Relaxed structures from a DFT study of the aqueous cleavage of the Si-N bond of Si(OH)3-NHSiH3 (a cluster model of silicon nitride) by water (helped by H2PO4⁻); 3 further explicit waters

They can include metastable forms and fragments. Learned potentials proposed many of the starting structures.

The reactants' complex (17 H, 1 N, 11 O, 1 P and 2 Si atoms, charge -1, singlet), relaxed in B3LYP-D4 in a continuum of water:
32
pbc="F F F"
O 0.083 -2.267 -1.55
Si 0.552 -0.696 -1.496
O 1.307 -0.34 -0.081
O -0.826 0.186 -1.688
N 1.71 -0.356 -2.702
Si 3.406 -0.041 -2.532
O -1.406 -2.8 0.699
O 0.014 1.514 3.085
P -0.845 0.349 2.693
O -1.589 -0.259 3.991
O -2.007 0.904 1.762
O -0.169 -0.845 2.059
O -2.951 -0.649 -0.122
O -0.624 2.778 -1
O 1.377 2.345 0.811
H -0.478 -2.581 -0.799
H 0.805 -0.553 0.757
H -0.775 1.16 -1.479
H 1.354 -0.289 -3.656
H 3.684 1.254 -1.857
H 3.993 0.002 -3.894
H 4.077 -1.104 -1.741
H -0.966 -2.174 1.333
H -1.479 -3.653 1.152
H -2.035 0.413 4.534
H -2.402 0.26 1.087
H -2.284 -0.367 -0.792
H -2.639 -1.541 0.145
H 0.079 2.718 -0.302
H -1.428 3.035 -0.524
H 1.538 1.452 0.439
H 0.924 2.148 1.666

The products' complex (17 H, 1 N, 11 O, 1 P and 2 Si atoms, charge -1, singlet), relaxed in B3LYP-D4 in a continuum of water:
32
pbc="F F F"
O -1.981 -1.977 -3.269
Si -1.072 -1.099 -2.22
O -2.103 0.061 -1.714
O -0.577 -2.082 -1.009
N -0.439 0.075 2.835
Si -2.176 -0.136 2.348
O 1.023 2.953 -2.386
O 2.022 0.64 -1.404
P 1.921 0.236 0.065
O 0.991 1.162 0.852
O 3.406 0.371 0.725
O 1.598 -1.243 0.246
O -1.017 2.231 -0.603
O 0.219 -0.472 -3.006
O 1.071 -2.29 2.651
H -1.612 -2.809 -3.598
H -1.714 0.881 -1.295
H 0.247 -1.803 -0.513
H -0.321 0.619 3.699
H -2.882 -0.683 3.523
H -2.671 1.201 1.974
H -2.159 -1.075 1.216
H 1.442 2.124 -2.03
H -0.475 2.623 -1.323
H 0.046 -0.847 2.97
H 3.737 1.284 0.729
H 0.137 0.559 2.067
H -0.319 1.844 -0.01
H 0.935 -0.063 -2.439
H 0.859 2.765 -3.321
H 0.555 -3.095 2.498
H 1.309 -1.954 1.742

An intermediate (17 H, 1 N, 11 O, 1 P and 2 Si atoms, charge -1, singlet), relaxed in B3LYP-D4 in a continuum of water:
32
pbc="F F F"
O -0.578 -0.056 -1.235
Si -1.075 -1.224 -0.184
O -2.654 -1.748 -0.197
O 0.016 -2.013 0.758
N -0.737 -2.536 -1.618
Si 0.789 -2.287 -2.552
O -2.791 2.146 0.275
O 0.318 1.561 1.93
P 0.76 2.536 0.82
O 0.621 4.039 1.443
O -0.195 2.449 -0.374
O 2.225 2.428 0.464
O 1.726 -0.697 2.378
O -1.499 0.009 1.171
O 3.46 0.053 0.327
H 2.993 0.935 0.328
H -3.227 -1.399 0.501
H 0.578 -1.525 1.418
H -1.537 -2.521 -2.263
H 1.182 -3.61 -3.091
H 0.494 -1.356 -3.656
H 1.835 -1.782 -1.648
H -3.313 2.033 -0.534
H -1.876 2.393 -0.032
H -0.758 -3.473 -1.198
H -0.446 0.879 -0.915
H 1.264 0.178 2.339
H 2.441 -0.582 1.71
H -0.718 0.612 1.53
H -2.165 0.696 0.874
H 3.157 -0.391 -0.479
H -0.288 4.252 1.709

An intermediate (17 H, 1 N, 11 O, 1 P and 2 Si atoms, charge -1, singlet), relaxed in B3LYP-D4 in a continuum of water:
32
pbc="F F F"
O -0.112 -0.199 -1.308
Si -1.21 -0.819 -0.239
O -2.824 -0.955 -0.673
O -0.673 -1.673 1.083
N -1.026 -2.571 -1.264
Si 0.431 -3.548 -0.887
O 1.169 -0.32 2.645
O 0.413 2.31 1.574
P 1.35 2.871 0.394
O 0.452 3.971 -0.35
O 1.624 1.73 -0.568
O 2.516 3.567 1.009
O 3.003 -0.322 0.568
O -1.439 0.731 0.6
O -1.858 2.854 -1.087
H -1.834 2.501 -1.989
H -3.368 -0.192 -0.428
H -0.128 -1.159 1.727
H -1.074 -2.343 -2.263
H 0.134 -4.388 0.288
H 0.706 -4.412 -2.061
H 1.583 -2.657 -0.661
H 0.933 0.623 2.572
H 1.88 -0.413 1.965
H -1.871 -3.126 -1.081
H 0.429 0.58 -1.022
H 2.853 -1.103 0.014
H 2.532 0.416 0.1
H -0.305 1.696 1.219
H -2.083 0.694 1.323
H -1.793 2.058 -0.5
H -0.411 3.598 -0.701
